Relaxed structures from a DFT study of interstitial F at the coincidence interface of B20 CoSi(001) with N-terminated TiN(111)

They can include metastable forms and reference structures, such as a clean host or a free molecule. Learned potentials proposed many of the starting structures, and made any amorphous part.

A slab (Co72FN60Si72Ti45, net moment 1.9 μB), relaxed in r2SCAN with the first 54 atoms held:
250
Lattice="8.7644 0 0 -4.3822 13.1466 0 0 0 33.54" pbc="T T F"
Ti 0.09 1.75 12.358
Ti 4.493 4.379 12.439
Ti 5.977 6.956 12.363
Ti 0.124 12.297 12.391
Ti 3.074 1.722 12.526
Ti 6.015 1.684 12.485
Ti -1.369 4.309 12.524
Ti 1.597 4.384 12.499
Ti 3.064 6.923 12.493
Ti 0.034 7.047 12.517
Ti 1.582 9.596 12.526
Ti 4.477 9.56 12.533
Ti -2.784 12.291 12.535
Ti -1.312 9.662 12.608
Ti 3.059 12.15 12.653
N 1.532 2.603 13.435
N 5.948 5.239 13.408
N 1.576 13.132 13.424
N 3.077 0.031 13.474
N 4.574 2.638 13.506
N 7.462 2.602 13.509
N 3.011 5.203 13.504
N 0.084 5.272 13.478
N 4.559 7.703 13.53
N 0.142 0.105 13.58
N -1.406 7.953 13.558
N 3.033 10.432 13.644
N 0.186 10.664 13.57
N 1.567 7.877 13.677
N -2.846 10.471 13.704
Co 2.188 0.262 15.104
Si 5.294 2.733 15.118
Si 1.304 2.799 15.143
Si 5.327 7.133 15.095
Co -2.133 9.058 15.113
Co 2.132 9.245 15.105
Si 0.887 11.247 15.142
Co 6.234 0.248 15.21
Si -0.209 4.94 15.222
Co 2.172 4.979 15.244
Co 6.237 5.01 15.233
Si 1.281 7.085 15.272
Si -3.098 11.272 15.275
Si 8.546 0.301 15.36
Co 7.627 2.656 15.5
Co 3.392 11.308 16.004
Si 4.17 0.264 16.083
Si 4.188 4.735 16.123
Si -0.113 9.065 16.114
Si 4.215 9.076 16.132
Co -0.956 6.961 16.166
Co 3.294 2.582 16.253
Co 3.347 6.999 16.317
Co -1.056 11.274 16.318
F 5.966 3.586 3.861
Ti 5.969 3.584 5.624
N 4.496 2.662 6.373
N 7.443 2.661 6.37
N 5.966 5.327 6.383
N 0.112 0.041 6.543
N 3.056 0.047 6.541
N 5.967 0.031 6.533
N 1.588 2.69 6.533
N 0.125 5.3 6.518
N 3.042 5.298 6.517
N -1.339 7.914 6.542
N 4.502 7.913 6.547
N 1.584 7.915 6.551
N 0.125 10.546 6.556
N 3.042 10.544 6.564
N -2.801 10.553 6.56
Ti 4.527 0.996 7.24
Ti 7.411 0.998 7.241
Ti 0.074 3.579 7.246
Ti 1.581 0.967 7.282
Ti 3.103 3.58 7.25
Ti -1.364 6.166 7.262
Ti 1.583 6.206 7.32
Ti 4.533 6.163 7.26
Ti -2.803 8.822 7.313
Ti 0.118 8.818 7.316
Ti 3.048 8.82 7.33
Ti -1.336 11.469 7.306
Ti 1.584 11.456 7.322
Ti 4.501 11.467 7.324
N 0.107 1.772 8.792
N 3.059 1.768 8.799
N 1.582 4.387 8.834
N 0.125 7.021 8.845
N 3.027 7.017 8.846
N 5.968 6.992 8.801
N 5.964 1.679 8.868
N -1.293 4.411 8.856
N 4.452 4.411 8.861
N -1.337 9.634 8.861
N 1.577 9.632 8.873
N 4.506 9.633 8.86
N 0.123 12.239 8.855
N 3.049 12.238 8.859
N -2.801 12.262 8.854
Ti 7.405 2.701 9.819
Ti 3.031 0.004 9.933
Ti 1.578 2.664 9.91
Ti 4.526 2.663 9.87
Ti 3.03 5.291 9.934
Ti 5.955 5.261 9.863
Ti 1.612 13.143 9.943
Ti 0.122 5.305 9.981
Ti -1.335 7.907 9.953
Ti 1.583 7.912 10.015
Ti 4.48 7.898 9.986
Ti -2.806 10.49 10.017
Ti 0.123 10.522 9.972
Ti 3.055 10.496 10.028
Ti -4.271 13.118 9.987
N 0.105 3.497 11.143
N 5.969 3.5 11.124
N 1.592 0.87 11.178
N 4.502 0.899 11.167
N 7.433 0.86 11.162
N 3.036 3.495 11.171
N -1.33 6.149 11.161
N 1.559 6.139 11.219
N 4.495 6.109 11.164
N -2.799 8.775 11.22
N 0.106 8.779 11.25
N -1.353 11.4 11.215
N 1.606 11.374 11.219
N 3.04 8.727 11.261
N 4.503 11.374 11.272
Co 1.008 1.594 17.076
Co 5.558 1.698 17.28
Si 6.506 3.892 17.303
Si 1.96 3.914 17.409
Co 1.144 6.014 17.409
Si -2.33 8.254 17.446
Co -3.235 10.381 17.395
Co 1.186 10.422 17.412
Si 2.046 12.642 17.381
Si -2.401 12.691 17.405
Co 5.551 6.048 17.46
Si 2.024 8.309 17.49
Si 7.749 1.696 18.06
Si -0.957 6.026 18.233
Si 3.408 1.666 18.256
Co 4.329 3.821 18.328
Si 3.413 6.058 18.331
Si -0.955 10.438 18.341
Si 3.385 10.484 18.255
Co -0.092 12.607 18.333
Co 4.275 12.584 18.308
Co -0.115 3.781 18.351
Co -0.087 8.19 18.353
Co 4.3 8.22 18.369
Co 6.481 0.381 19.542
Co 2.06 0.376 19.566
Si 1.2 2.48 19.609
Si 5.618 2.483 19.592
Co 2.076 4.724 19.586
Co 6.479 4.724 19.556
Co -2.299 9.124 19.612
Co 2.082 9.141 19.623
Si -3.173 11.277 19.648
Si 1.22 11.288 19.648
Si 1.217 6.874 19.665
Si 5.611 6.881 19.668
Si 8.597 0.329 20.431
Si 4.224 0.323 20.451
Co 3.344 2.545 20.48
Co 7.722 2.56 20.488
Si -0.152 4.688 20.463
Si 4.229 4.681 20.465
Co -1.025 6.92 20.521
Co 3.354 6.929 20.529
Si -0.157 9.071 20.488
Si 4.221 9.088 20.484
Co -1.027 11.325 20.523
Co 3.354 11.329 20.51
Co 1.158 1.634 21.777
Co 5.551 1.633 21.765
Si 2.033 3.865 21.834
Si 6.42 3.866 21.841
Co 1.163 6.009 21.8
Co 5.547 6.003 21.79
Si -2.345 8.256 21.849
Co -3.221 10.404 21.794
Co 1.16 10.408 21.794
Si -2.353 12.646 21.832
Si 2.038 12.651 21.827
Si 2.035 8.258 21.851
Si 3.407 1.683 22.637
Si 7.788 1.683 22.64
Co -0.107 3.823 22.706
Co 4.274 3.822 22.7
Si -0.974 6.061 22.657
Si 3.409 6.061 22.658
Co -0.106 8.21 22.716
Co 4.276 8.21 22.713
Si -0.978 10.453 22.659
Si 3.405 10.455 22.654
Co -0.105 12.598 22.699
Co 4.275 12.599 22.699
Co 2.095 0.375 23.976
Co 6.477 0.374 23.978
Si 1.204 2.509 24.048
Si 5.587 2.508 24.045
Co 2.095 4.75 23.981
Co 6.477 4.752 23.983
Co -2.287 9.138 23.988
Co 2.094 9.141 23.986
Si 1.206 6.892 24.057
Si 5.588 6.892 24.056
Si -3.179 11.28 24.052
Si 1.204 11.282 24.053
Si 4.22 0.31 24.862
Si 8.601 0.31 24.862
Co 3.34 2.535 24.87
Co 7.72 2.536 24.872
Si -0.161 4.688 24.867
Si 4.222 4.688 24.865
Co -1.042 6.917 24.879
Co 3.34 6.917 24.878
Si -0.162 9.074 24.872
Si 4.221 9.074 24.87
Co -1.043 11.304 24.876
Co 3.34 11.303 24.876
Co 1.199 1.604 26.15
Co 5.581 1.604 26.149
Co 1.199 5.984 26.156
Co 5.581 5.985 26.155
Co -3.184 10.371 26.155
Co 1.198 10.371 26.154
Si 2.071 3.838 26.416
Si 6.454 3.838 26.416
Si -2.313 8.223 26.417
Si 2.07 8.223 26.419
Si -2.312 12.606 26.417
Si 2.07 12.607 26.415
Si 3.439 1.607 27.034
Si 7.821 1.607 27.035
Co -0.123 3.778 26.99
Co 4.259 3.778 26.99
Si -0.943 5.986 27.04
Si 3.44 5.986 27.039
Co -0.124 8.162 26.994
Co 4.258 8.162 26.993
Si -0.944 10.373 27.039
Si 3.438 10.372 27.038
Co -0.124 12.547 26.989
Co 4.258 12.546 26.99

A slab (Co72N60Si72Ti45, net moment 2.3 μB), relaxed in r2SCAN with the first 54 atoms held:
249
Lattice="8.7644 0 0 -4.3822 13.1466 0 0 0 33.54" pbc="T T F"
Ti 0.09 1.75 12.358
Ti 4.493 4.379 12.439
Ti 5.977 6.956 12.363
Ti 0.124 12.297 12.391
Ti 3.074 1.722 12.526
Ti 6.015 1.684 12.485
Ti -1.369 4.309 12.524
Ti 1.597 4.384 12.499
Ti 3.064 6.923 12.493
Ti 0.034 7.047 12.517
Ti 1.582 9.596 12.526
Ti 4.477 9.56 12.533
Ti -2.784 12.291 12.535
Ti -1.312 9.662 12.608
Ti 3.059 12.15 12.653
N 1.532 2.603 13.435
N 5.948 5.239 13.408
N 1.576 13.132 13.424
N 3.077 0.031 13.474
N 4.574 2.638 13.506
N 7.462 2.602 13.509
N 3.011 5.203 13.504
N 0.084 5.272 13.478
N 4.559 7.703 13.53
N 0.142 0.105 13.58
N -1.406 7.953 13.558
N 3.033 10.432 13.644
N 0.186 10.664 13.57
N 1.567 7.877 13.677
N -2.846 10.471 13.704
Co 2.188 0.262 15.104
Si 5.294 2.733 15.118
Si 1.304 2.799 15.143
Si 5.327 7.133 15.095
Co -2.133 9.058 15.113
Co 2.132 9.245 15.105
Si 0.887 11.247 15.142
Co 6.234 0.248 15.21
Si -0.209 4.94 15.222
Co 2.172 4.979 15.244
Co 6.237 5.01 15.233
Si 1.281 7.085 15.272
Si -3.098 11.272 15.275
Si 8.546 0.301 15.36
Co 7.627 2.656 15.5
Co 3.392 11.308 16.004
Si 4.17 0.264 16.083
Si 4.188 4.735 16.123
Si -0.113 9.065 16.114
Si 4.215 9.076 16.132
Co -0.956 6.961 16.166
Co 3.294 2.582 16.253
Co 3.347 6.999 16.317
Co -1.056 11.274 16.318
Si 5.962 7.078 5.596
N 5.963 5.489 6.386
N -1.457 7.844 6.441
N 4.62 7.846 6.445
N 0.114 0.016 6.523
N 3.049 0.02 6.521
N 5.965 0.005 6.519
N 1.582 2.653 6.497
N 4.518 2.68 6.478
N 7.41 2.68 6.474
N 1.581 7.921 6.506
N 0.114 10.514 6.523
N 3.051 10.511 6.53
N 0.105 5.303 6.558
N 3.057 5.302 6.558
N -2.802 10.521 6.59
Ti 5.963 3.619 7.175
Ti 1.579 0.936 7.284
Ti 4.515 0.945 7.27
Ti 7.417 0.948 7.269
Ti 0.129 3.553 7.287
Ti 3.035 3.552 7.291
Ti 1.58 6.207 7.323
Ti 0.11 8.817 7.277
Ti 3.049 8.816 7.291
Ti 1.583 11.434 7.312
Ti -1.328 11.47 7.326
Ti 4.489 11.47 7.34
Ti -1.249 6.134 7.53
Ti 4.408 6.131 7.533
Ti -2.807 8.937 7.534
N 5.964 1.741 8.777
N 0.116 1.755 8.787
N 3.047 1.755 8.788
N -1.359 4.392 8.755
N 1.581 4.364 8.812
N 4.52 4.395 8.76
N 0.122 7.023 8.805
N 3.033 7.025 8.799
N -1.328 9.618 8.82
N 1.578 9.619 8.802
N 4.493 9.618 8.825
N 0.121 12.241 8.812
N 3.048 12.24 8.815
N -2.801 12.257 8.835
N 5.97 7.013 8.871
Ti 3.03 0.002 9.941
Ti 5.991 0.001 9.941
Ti 1.58 2.624 9.927
Ti 4.506 2.656 9.924
Ti 7.416 2.664 9.883
Ti 3.021 5.248 9.978
Ti 0.131 5.252 10.014
Ti 5.966 5.291 9.98
Ti -1.341 7.916 10.015
Ti 1.588 7.866 9.998
Ti 4.496 7.887 10.033
Ti 0.124 10.504 9.965
Ti 3.056 10.484 10.004
Ti -4.267 13.115 9.988
Ti -2.805 10.512 10.052
N 7.424 0.865 11.145
N 0.107 3.5 11.146
N 5.97 3.486 11.139
N 1.593 0.862 11.183
N 4.509 0.893 11.156
N 3.039 3.485 11.174
N -1.317 6.133 11.181
N 1.558 6.136 11.22
N 4.479 6.104 11.181
N -2.795 8.786 11.241
N 0.116 8.787 11.247
N -1.345 11.4 11.216
N 1.609 11.383 11.198
N 3.03 8.736 11.258
N 4.492 11.376 11.273
Co 1.008 1.596 17.078
Co 5.558 1.698 17.28
Si 6.506 3.892 17.303
Si 1.958 3.913 17.408
Co 1.143 6.013 17.409
Si -2.33 8.253 17.445
Co -3.235 10.38 17.393
Co 1.186 10.421 17.413
Si 2.046 12.642 17.381
Si -2.402 12.692 17.404
Co 5.55 6.049 17.461
Si 2.024 8.308 17.489
Si 7.748 1.697 18.058
Si -0.957 6.025 18.233
Si 3.408 1.668 18.256
Co 4.329 3.821 18.328
Si 3.412 6.058 18.332
Si -0.956 10.438 18.34
Si 3.385 10.484 18.254
Co -0.092 12.608 18.332
Co 4.274 12.585 18.306
Co -0.117 3.783 18.355
Co -0.087 8.189 18.352
Co 4.299 8.219 18.368
Co 6.48 0.384 19.541
Co 2.058 0.377 19.564
Si 1.198 2.481 19.609
Si 5.618 2.485 19.593
Co 2.075 4.724 19.587
Co 6.48 4.725 19.559
Co -2.299 9.123 19.611
Co 2.081 9.14 19.621
Si -3.174 11.277 19.644
Si 1.219 11.288 19.646
Si 1.214 6.871 19.666
Si 5.611 6.88 19.669
Si 4.222 0.326 20.448
Si 8.595 0.331 20.428
Co 3.341 2.547 20.479
Co 7.721 2.565 20.494
Si -0.153 4.688 20.469
Si 4.228 4.681 20.467
Co -1.024 6.919 20.527
Co 3.351 6.926 20.529
Si -0.157 9.07 20.482
Si 4.22 9.085 20.483
Co -1.027 11.326 20.52
Co 3.35 11.328 20.508
Co 1.153 1.637 21.778
Co 5.549 1.636 21.765
Si 2.028 3.864 21.836
Si 6.423 3.87 21.849
Co 1.155 6.005 21.808
Co 5.548 6.003 21.788
Si -2.348 8.252 21.848
Si 2.037 8.254 21.849
Co -3.222 10.404 21.787
Co 1.156 10.402 21.792
Si -2.356 12.649 21.825
Si 2.037 12.654 21.822
Si 3.403 1.688 22.635
Si 7.789 1.691 22.642
Si 3.406 10.454 22.648
Co -0.103 3.836 22.733
Co 4.274 3.82 22.702
Si -0.975 6.067 22.678
Si 3.413 6.062 22.659
Co -0.101 8.213 22.715
Co 4.277 8.209 22.71
Si -0.985 10.455 22.651
Co -0.109 12.6 22.692
Co 4.273 12.601 22.692
Co 2.088 0.38 23.968
Co 6.478 0.376 23.968
Si 5.585 2.511 24.048
Co 2.096 4.756 23.97
Co 6.474 4.753 23.988
Co -2.297 9.138 23.982
Co 2.09 9.143 23.976
Si -3.184 11.281 24.042
Si 1.203 11.287 24.045
Si 1.2 2.521 24.056
Si 1.2 6.89 24.07
Si 5.589 6.882 24.07
Si 4.211 0.309 24.848
Si -0.162 9.092 24.838
Si 8.601 0.304 24.857
Co 3.333 2.538 24.871
Co 7.724 2.533 24.878
Si 4.223 4.695 24.867
Co -1.041 6.937 24.911
Co 3.351 6.92 24.862
Si 4.22 9.073 24.867
Co -1.047 11.308 24.861
Co 3.335 11.303 24.863
Si -0.22 4.744 24.959
Co 5.568 1.583 26.137
Co 1.241 6.001 26.131
Co -3.186 10.385 26.148
Co 1.198 10.371 26.145
Co 1.188 1.605 26.151
Co 5.573 5.955 26.186
Si 6.42 3.782 26.381
Si 2.062 3.863 26.397
Si -2.334 8.241 26.353
Si 2.081 8.214 26.411
Si -2.309 12.608 26.421
Si 2.074 12.596 26.417
Co -0.124 8.157 26.937
Si 3.428 1.599 27.029
Si 7.794 1.567 27.041
Co -0.137 3.739 27.029
Co 4.247 3.769 26.988
Si 3.429 5.984 27.043
Co 4.262 8.166 26.996
Si -0.947 10.392 27.024
Si 3.436 10.375 27.032
Co 4.262 12.539 26.978
Co -0.12 12.551 26.97
